Relaxed structures: R-3m Ti8C5(01-12) on P-4m2 AlInAs2(100) [zincblende (110)]

2 cells of Ti8C5(01-12) on 3 of AlInAs2(100), with [01-1-1] along [001]; the film is strained by +1.5% and −2.9% in the plane and +0.4% along its normal. The learned potential PET-MAD placed the film on the substrate, for up to three pairs of terminations. DFT then relaxed up to 6 Å on each side of the interface, with the rest of the substrate held and the rest of the film rigid, and the same atoms of each slab alone.

The interface (18 Al, 36 As, 30 C, 18 In and 48 Ti atoms), relaxed in r2SCAN+rVV10:
150
Lattice="0 5.8982 0 -12.4194 0 0 0 0 50.4" pbc="T T F"
As -10.351 4.077 7.371
As -6.212 4.077 7.371
As -2.072 4.077 7.371
In -8.281 5.458 8.025
In -4.142 5.458 8.025
In -0.002 5.458 8.025
As -8.278 1.599 9.617
As -4.139 1.599 9.617
As 0.001 1.599 9.617
Al -10.348 2.947 9.552
Al -6.208 2.947 9.552
Al -2.068 2.947 9.552
As -10.346 4.267 11.674
As -6.206 4.267 11.674
As -2.066 4.267 11.674
In -12.415 5.884 11.713
In -8.275 5.884 11.713
In -4.136 5.884 11.713
As -8.28 1.601 13.758
As -4.14 1.601 13.758
As 0 1.601 13.758
Al -10.35 2.949 13.758
Al -6.21 2.949 13.758
Al -2.07 2.949 13.758
In -8.28 0 15.828
In -4.14 0 15.828
In 0 0 15.828
As -10.35 4.297 15.828
As -6.21 4.297 15.828
As -2.07 4.297 15.828
As -8.28 1.601 17.898
As -4.14 1.601 17.898
As 0 1.601 17.898
Al -10.35 2.949 17.898
Al -6.21 2.949 17.898
Al -2.07 2.949 17.898
In -8.28 0 19.967
In -4.14 0 19.967
In 0 0 19.967
As -10.35 4.297 19.967
As -6.21 4.297 19.967
As -2.07 4.297 19.967
As -8.28 1.601 22.037
As -4.14 1.601 22.037
As 0 1.601 22.037
Al -10.35 2.949 22.037
Al -6.21 2.949 22.037
Al -2.07 2.949 22.037
In -8.28 0 24.107
In -4.14 0 24.107
In 0 0 24.107
As -10.35 4.297 24.107
As -6.21 4.297 24.107
As -2.07 4.297 24.107
As -8.266 1.68 26.131
As -4.161 1.677 26.132
Al -10.384 2.889 26.141
Al -2.042 2.884 26.136
Al -6.212 3.059 26.214
As -0.002 1.48 26.266
As -6.214 4.62 28.127
In -8.467 0.093 28.16
In -3.955 0.086 28.16
As -10.337 4.13 28.241
As -2.088 4.119 28.236
In -0.009 5.76 28.417
Al -9.045 3.309 30.165
Al -6.204 3.315 30.187
Al -3.361 3.3 30.17
As -9.099 0.815 30.65
As -3.333 0.799 30.655
As -0.022 0.8 30.826
Ti -10.927 2.327 32.118
C -9.352 3.736 32.123
C -3.101 3.74 32.134
C -6.213 3.864 32.149
Ti -4.735 2.344 32.19
Ti -1.542 2.328 32.244
C -12.416 3.728 32.201
Ti -10.893 5.148 32.227
Ti -1.544 5.145 32.191
Ti -7.797 5.2 32.225
Ti -7.697 2.344 32.257
Ti -4.645 5.197 32.264
C -1.562 2.303 34.33
Ti -9.286 3.803 34.269
Ti -6.274 3.824 34.276
Ti -3.053 3.809 34.286
Ti -0.056 3.808 34.312
C -10.879 5.235 34.334
C -4.655 5.247 34.342
C -7.784 5.262 34.336
C -1.555 5.259 34.33
Ti -9.289 0.806 34.438
Ti -6.261 0.816 34.409
Ti -3.065 0.799 34.442
Ti -0.039 0.8 34.435
C -7.782 2.317 34.354
Ti -7.768 5.317 36.447
Ti -1.558 5.312 36.449
C -3.112 0.85 36.513
C -9.32 0.851 36.51
C -6.219 0.856 36.51
C -0.007 0.85 36.513
Ti -7.768 2.272 36.507
Ti -1.559 2.268 36.507
Ti -10.872 5.326 36.504
Ti -4.671 5.333 36.503
Ti -10.876 2.284 36.56
Ti -4.667 2.285 36.552
Ti -12.379 0.917 38.596
Ti -9.369 0.899 38.598
Ti -6.169 0.917 38.596
Ti -3.16 0.899 38.598
C -7.772 2.347 38.673
C -1.562 2.347 38.673
C -10.874 2.353 38.663
C -4.665 2.353 38.663
Ti -12.38 3.798 38.737
Ti -9.372 3.794 38.738
Ti -6.171 3.798 38.737
Ti -3.162 3.794 38.738
C -10.876 5.303 38.678
C -4.667 5.303 38.678
Ti -10.876 2.42 40.789
Ti -7.771 2.402 40.796
Ti -4.667 2.42 40.789
Ti -1.561 2.402 40.796
C -9.323 3.841 40.828
C -6.22 3.843 40.826
C -3.113 3.841 40.828
C -0.01 3.843 40.826
Ti -10.876 5.274 40.818
Ti -7.77 5.268 40.831
Ti -4.666 5.274 40.818
Ti -1.561 5.268 40.831
Ti -9.255 0.854 42.919
Ti -6.282 0.855 42.92
Ti -3.045 0.854 42.919
Ti -0.072 0.855 42.92
Ti -9.262 3.885 42.882
Ti -6.282 3.885 42.88
Ti -3.052 3.885 42.882
Ti -0.072 3.885 42.88
C -7.768 2.35 43.05
C -1.558 2.35 43.05
C -10.874 5.346 43.045
C -7.769 5.325 42.988
C -4.665 5.346 43.045
C -1.56 5.325 42.988

The strained slab of R-3m Ti8C5(01-12) alone (30 C and 48 Ti atoms), relaxed in r2SCAN+rVV10:
78
Lattice="0 5.8982 0 -12.4194 0 0 0 0 24" pbc="T T F"
C -12.417 3.726 6.538
C -9.338 3.726 6.538
C -6.207 3.726 6.538
C -3.128 3.726 6.538
Ti -7.772 2.323 6.73
Ti -1.562 2.323 6.73
Ti -10.877 2.36 6.656
Ti -4.668 2.36 6.656
Ti -10.877 5.141 6.738
Ti -7.772 5.12 6.692
Ti -4.667 5.141 6.738
Ti -1.562 5.12 6.692
Ti -9.282 3.769 8.735
Ti -6.263 3.77 8.735
Ti -3.072 3.769 8.735
Ti -0.053 3.77 8.735
Ti -9.274 0.761 8.82
Ti -6.27 0.761 8.82
Ti -3.064 0.761 8.82
Ti -0.061 0.761 8.82
C -7.772 2.278 8.772
C -1.563 2.278 8.772
C -10.877 5.213 8.775
C -7.772 5.22 8.778
C -4.668 5.213 8.775
C -1.562 5.22 8.778
C -9.323 0.821 10.929
C -6.221 0.823 10.929
C -3.113 0.82 10.929
C -0.011 0.823 10.929
Ti -7.773 2.232 10.922
Ti -1.563 2.232 10.922
Ti -10.878 5.304 10.924
Ti -7.772 5.288 10.873
Ti -4.668 5.304 10.924
Ti -1.562 5.288 10.873
Ti -10.876 2.253 10.975
Ti -4.666 2.253 10.975
Ti -12.381 0.886 13.016
Ti -9.371 0.868 13.018
Ti -6.171 0.886 13.016
Ti -3.162 0.868 13.018
C -10.876 2.322 13.083
C -7.774 2.317 13.092
C -4.667 2.322 13.083
C -1.564 2.317 13.092
C -10.878 5.272 13.097
C -4.669 5.272 13.097
Ti -12.382 3.768 13.156
Ti -9.374 3.763 13.158
Ti -6.173 3.768 13.156
Ti -3.164 3.763 13.158
Ti -10.878 2.389 15.208
Ti -7.773 2.372 15.216
Ti -4.669 2.389 15.208
Ti -1.563 2.372 15.216
C -9.325 3.811 15.248
C -6.222 3.813 15.246
C -3.115 3.811 15.248
C -0.012 3.813 15.246
Ti -10.878 5.243 15.237
Ti -4.668 5.243 15.237
Ti -7.772 5.237 15.25
Ti -1.563 5.237 15.25
Ti -9.257 0.824 17.338
Ti -6.284 0.824 17.34
Ti -3.047 0.824 17.338
Ti -0.074 0.824 17.34
Ti -9.264 3.854 17.301
Ti -6.284 3.855 17.299
Ti -3.054 3.854 17.301
Ti -0.074 3.855 17.299
C -7.771 5.294 17.407
C -1.562 5.294 17.407
C -7.77 2.32 17.469
C -1.56 2.32 17.469
C -10.876 5.315 17.464
C -4.667 5.315 17.464

The interface (18 Al, 36 As, 30 C, 18 In and 48 Ti atoms), relaxed in r2SCAN+rVV10:
150
Lattice="0 5.8982 0 -12.4194 0 0 0 0 50.4" pbc="T T F"
As -8.284 1.471 7.16
As -4.144 1.471 7.16
As -0.004 1.471 7.16
Al -10.353 2.555 7.903
Al -6.213 2.555 7.903
Al -2.074 2.555 7.903
In -12.418 0.035 9.391
In -8.278 0.035 9.391
In -4.138 0.035 9.391
As -10.349 4.321 9.57
As -6.209 4.321 9.57
As -2.07 4.321 9.57
As -8.28 1.577 11.557
As -4.14 1.577 11.557
As 0 1.577 11.557
Al -10.35 2.933 11.612
Al -6.21 2.933 11.612
Al -2.07 2.933 11.612
In -8.28 0 13.655
In -4.14 0 13.655
In 0 0 13.655
As -10.35 4.297 13.655
As -6.21 4.297 13.655
As -2.07 4.297 13.655
As -8.28 1.601 15.725
As -4.14 1.601 15.725
As 0 1.601 15.725
Al -10.35 2.949 15.725
Al -6.21 2.949 15.725
Al -2.07 2.949 15.725
In -8.28 0 17.795
In -4.14 0 17.795
In 0 0 17.795
As -10.35 4.297 17.795
As -6.21 4.297 17.795
As -2.07 4.297 17.795
As -8.28 1.601 19.865
As -4.14 1.601 19.865
As 0 1.601 19.865
Al -10.35 2.949 19.865
Al -6.21 2.949 19.865
Al -2.07 2.949 19.865
In -8.28 0 21.935
In -4.14 0 21.935
In 0 0 21.935
As -10.35 4.297 21.935
As -6.21 4.297 21.935
As -2.07 4.297 21.935
As -8.28 1.601 24.005
As -4.14 1.601 24.005
As 0 1.601 24.005
Al -10.35 2.949 24.005
Al -6.21 2.949 24.005
Al -2.07 2.949 24.005
As -2.063 4.335 26.042
In -8.271 5.792 25.974
In -12.38 0.002 26.062
In -4.165 0.001 26.063
As -6.177 4.248 26.143
As -10.368 4.251 26.138
As -8.27 1.687 27.864
Al -2.056 2.909 28.036
As -12.407 1.598 28.137
As -4.125 1.6 28.137
Al -10.331 2.956 28.303
Al -6.205 2.954 28.313
In -8.274 0.171 29.909
In -12.396 5.771 30.093
In -4.105 5.776 30.095
As -2.043 3.967 30.216
As -10.087 3.642 30.707
As -6.423 3.634 30.723
C -3.582 0.665 32.295
C -0.48 0.665 32.294
Ti -8.239 5.034 32.292
C -9.755 0.603 32.44
C -6.727 0.6 32.445
Ti -11.289 2.032 32.424
Ti -8.239 2.015 32.438
Ti -5.193 2.029 32.425
Ti -2.031 2.115 32.449
Ti -2.031 5.17 32.4
Ti -11.273 5.098 32.529
Ti -5.21 5.094 32.529
Ti -3.636 0.686 34.487
Ti -0.424 0.687 34.488
C -2.03 2.127 34.539
Ti -9.833 0.691 34.556
Ti -6.647 0.691 34.557
C -11.332 2.133 34.561
C -8.24 2.119 34.554
C -5.147 2.132 34.562
Ti -3.628 3.578 34.627
Ti -0.432 3.579 34.627
C -11.344 5.09 34.6
C -5.136 5.09 34.6
Ti -9.823 3.58 34.669
Ti -6.657 3.579 34.67
Ti -11.355 2.188 36.675
Ti -8.24 2.198 36.741
Ti -5.123 2.188 36.675
Ti -2.03 2.202 36.712
C -9.798 3.617 36.745
C -6.68 3.615 36.746
C -3.578 3.624 36.731
C -0.481 3.622 36.731
Ti -11.352 5.035 36.741
Ti -5.128 5.035 36.741
Ti -8.238 5.044 36.792
Ti -2.028 5.056 36.784
Ti -9.742 3.683 38.826
Ti -6.733 3.665 38.828
Ti -3.533 3.683 38.826
Ti -0.523 3.665 38.828
C -8.24 2.171 38.908
C -2.03 2.171 38.908
C -11.345 5.113 38.903
C -8.238 5.119 38.894
C -5.136 5.113 38.903
C -2.028 5.119 38.894
Ti -9.744 0.666 38.967
Ti -6.736 0.662 38.968
Ti -3.534 0.666 38.967
Ti -0.526 0.662 38.968
Ti -8.239 2.142 41.048
Ti -2.03 2.142 41.048
Ti -11.344 5.168 41.026
Ti -8.24 5.186 41.019
Ti -5.134 5.168 41.026
Ti -2.03 5.186 41.019
C -9.793 0.711 41.056
C -6.686 0.709 41.059
C -3.584 0.711 41.056
C -0.476 0.709 41.059
Ti -11.344 2.136 41.061
Ti -5.134 2.136 41.061
Ti -9.855 0.753 43.11
Ti -6.625 0.752 43.112
Ti -3.646 0.753 43.11
Ti -0.416 0.752 43.112
Ti -6.618 3.62 43.149
Ti -0.409 3.62 43.149
C -11.343 2.192 43.218
C -5.133 2.192 43.218
Ti -9.855 3.621 43.151
Ti -3.646 3.621 43.151
C -8.238 2.214 43.275
C -2.028 2.214 43.275
C -11.341 5.116 43.28
C -5.132 5.116 43.28

The interface (18 Al, 36 As, 30 C, 18 In and 48 Ti atoms), relaxed in r2SCAN+rVV10:
150
Lattice="0 5.8982 0 -12.4194 0 0 0 0 50.4" pbc="T T F"
As -10.351 4.077 7.383
As -6.212 4.077 7.383
As -2.072 4.077 7.383
In -8.281 5.458 8.037
In -4.142 5.458 8.037
In -0.002 5.458 8.037
As -8.278 1.599 9.629
As -4.139 1.599 9.629
As 0.001 1.599 9.629
Al -10.348 2.947 9.565
Al -6.208 2.947 9.565
Al -2.068 2.947 9.565
As -10.346 4.267 11.686
As -6.206 4.267 11.686
As -2.066 4.267 11.686
In -12.415 5.884 11.725
In -8.275 5.884 11.725
In -4.136 5.884 11.725
As -8.28 1.601 13.77
As -4.14 1.601 13.77
As 0 1.601 13.77
Al -10.35 2.949 13.77
Al -6.21 2.949 13.77
Al -2.07 2.949 13.77
In -8.28 0 15.84
In -4.14 0 15.84
In 0 0 15.84
As -10.35 4.297 15.84
As -6.21 4.297 15.84
As -2.07 4.297 15.84
As -8.28 1.601 17.91
As -4.14 1.601 17.91
As 0 1.601 17.91
Al -10.35 2.949 17.91
Al -6.21 2.949 17.91
Al -2.07 2.949 17.91
In -8.28 0 19.98
In -4.14 0 19.98
In 0 0 19.98
As -10.35 4.297 19.98
As -6.21 4.297 19.98
As -2.07 4.297 19.98
As -8.28 1.601 22.05
As -4.14 1.601 22.05
As 0 1.601 22.05
Al -10.35 2.949 22.05
Al -6.21 2.949 22.05
Al -2.07 2.949 22.05
In -8.28 0 24.12
In -4.14 0 24.12
In 0 0 24.12
As -10.35 4.297 24.12
As -6.21 4.297 24.12
As -2.07 4.297 24.12
As 0.001 1.728 26.035
As -4.105 1.573 26.21
Al -6.215 2.863 26.157
Al -10.323 2.979 26.209
Al -2.083 2.978 26.186
As -8.314 1.532 26.319
In -0.094 0.079 27.959
As -6.116 4.466 28.015
As -10.528 4.264 28.317
In -3.909 0.028 28.367
As -1.939 4.072 28.387
In -8.357 5.801 28.484
Al -12.347 3.644 29.972
Al -2.976 1.623 30.235
Al -5.905 3.559 30.2
As -9.131 1.747 30.296
As -0.139 1.22 30.436
As -5.909 1.192 30.729
C -12.273 4.165 31.935
Ti -10.695 5.587 32.012
Ti -7.699 5.588 32.027
C -9.201 4.186 32.116
C -6.06 4.198 32.08
C -9.171 1.164 32.185
C -2.938 1.185 32.197
Ti -10.686 2.724 32.213
Ti -7.679 2.745 32.227
C -2.917 4.19 32.205
Ti -4.409 5.597 32.182
Ti -1.451 5.601 32.174
Ti -1.462 2.74 32.289
Ti -4.395 2.755 32.309
Ti -9.161 1.289 34.317
C -10.715 2.7 34.294
C -7.616 2.705 34.31
C -1.386 2.699 34.345
Ti -12.256 4.136 34.281
Ti -9.178 4.133 34.258
Ti -6.069 4.122 34.307
Ti -2.935 4.13 34.336
Ti -12.265 1.271 34.4
Ti -6.055 1.277 34.397
Ti -2.949 1.292 34.371
C -4.505 2.707 34.358
Ti -10.747 2.664 36.397
Ti -7.575 2.658 36.406
Ti -4.555 2.66 36.431
Ti -1.345 2.663 36.423
C -12.258 1.212 36.496
C -9.162 1.2 36.476
C -6.062 1.211 36.5
C -2.95 1.206 36.501
C -12.257 4.164 36.467
C -6.065 4.16 36.479
Ti -10.752 5.657 36.566
Ti -7.568 5.657 36.562
Ti -4.555 5.661 36.565
Ti -1.349 5.66 36.567
Ti -12.267 1.13 38.604
Ti -9.159 1.13 38.649
Ti -6.057 1.13 38.604
Ti -2.949 1.13 38.649
C -10.714 5.607 38.65
C -7.609 5.603 38.649
C -4.504 5.607 38.65
C -1.399 5.603 38.649
Ti -12.266 4.187 38.66
Ti -9.161 4.185 38.714
Ti -6.056 4.187 38.66
Ti -2.951 4.185 38.714
Ti -10.669 5.572 40.743
Ti -7.656 5.571 40.744
Ti -4.459 5.572 40.743
Ti -1.446 5.571 40.744
C -9.161 1.187 40.808
C -2.951 1.187 40.808
Ti -10.67 2.676 40.831
Ti -7.652 2.675 40.831
Ti -4.46 2.676 40.831
Ti -1.442 2.675 40.831
C -12.265 4.109 40.812
C -9.161 4.123 40.825
C -6.056 4.109 40.812
C -2.951 4.123 40.825
Ti -9.16 1.229 42.845
Ti -2.95 1.229 42.845
Ti -12.267 4.059 42.836
Ti -6.057 4.059 42.836
Ti -12.263 1.254 42.911
Ti -6.053 1.254 42.911
Ti -9.162 4.043 42.907
Ti -2.952 4.043 42.907
C -7.605 2.639 43.05
C -1.395 2.639 43.05
C -10.717 2.639 43.052
C -4.507 2.639 43.052

The strained slab of R-3m Ti8C5(01-12) alone (30 C and 48 Ti atoms), relaxed in r2SCAN+rVV10:
78
Lattice="0 5.8982 0 -12.4194 0 0 0 0 24" pbc="T T F"
C -9.16 1.214 6.516
C -2.95 1.214 6.516
C -12.265 4.228 6.542
C -6.055 4.228 6.542
C -9.16 4.184 6.57
C -2.95 4.184 6.57
Ti -10.639 5.617 6.64
Ti -7.68 5.616 6.639
Ti -4.43 5.617 6.64
Ti -1.471 5.616 6.639
Ti -10.653 2.746 6.688
Ti -7.667 2.746 6.688
Ti -4.443 2.746 6.688
Ti -1.457 2.746 6.688
C -10.712 2.701 8.746
C -7.607 2.701 8.746
C -4.503 2.701 8.746
C -1.397 2.701 8.746
Ti -9.16 4.128 8.736
Ti -2.95 4.128 8.736
Ti -12.265 1.285 8.788
Ti -9.16 1.281 8.767
Ti -6.055 1.285 8.788
Ti -2.95 1.281 8.767
Ti -12.265 4.128 8.751
Ti -6.055 4.128 8.751
Ti -10.757 2.653 10.841
Ti -7.562 2.653 10.84
Ti -4.548 2.653 10.841
Ti -1.352 2.653 10.84
C -12.265 1.205 10.913
C -9.16 1.2 10.903
C -6.055 1.205 10.913
C -2.95 1.2 10.903
C -12.264 4.151 10.914
C -6.055 4.151 10.914
Ti -10.762 5.653 10.982
Ti -7.557 5.653 10.981
Ti -4.552 5.653 10.982
Ti -1.347 5.653 10.981
Ti -12.266 1.133 13.024
Ti -6.056 1.133 13.024
Ti -9.158 1.133 13.068
Ti -2.948 1.133 13.068
Ti -12.265 4.19 13.079
Ti -9.16 4.188 13.133
Ti -6.055 4.19 13.079
Ti -2.95 4.188 13.133
C -10.713 5.609 13.069
C -7.608 5.606 13.068
C -4.503 5.609 13.069
C -1.398 5.606 13.068
C -9.16 1.19 15.227
C -2.95 1.19 15.227
Ti -7.651 2.678 15.25
Ti -1.441 2.678 15.25
C -12.264 4.111 15.231
C -9.16 4.126 15.245
C -6.054 4.111 15.231
C -2.95 4.126 15.245
Ti -10.668 5.575 15.162
Ti -7.655 5.573 15.163
Ti -4.458 5.575 15.162
Ti -1.445 5.573 15.163
Ti -10.669 2.679 15.25
Ti -4.459 2.679 15.25
Ti -9.159 1.232 17.264
Ti -2.949 1.232 17.264
Ti -12.261 1.256 17.33
Ti -6.052 1.256 17.33
Ti -9.161 4.045 17.326
Ti -2.951 4.045 17.326
Ti -12.265 4.062 17.256
Ti -6.056 4.062 17.256
C -10.716 2.642 17.471
C -7.604 2.642 17.469
C -4.506 2.642 17.471
C -1.394 2.642 17.469
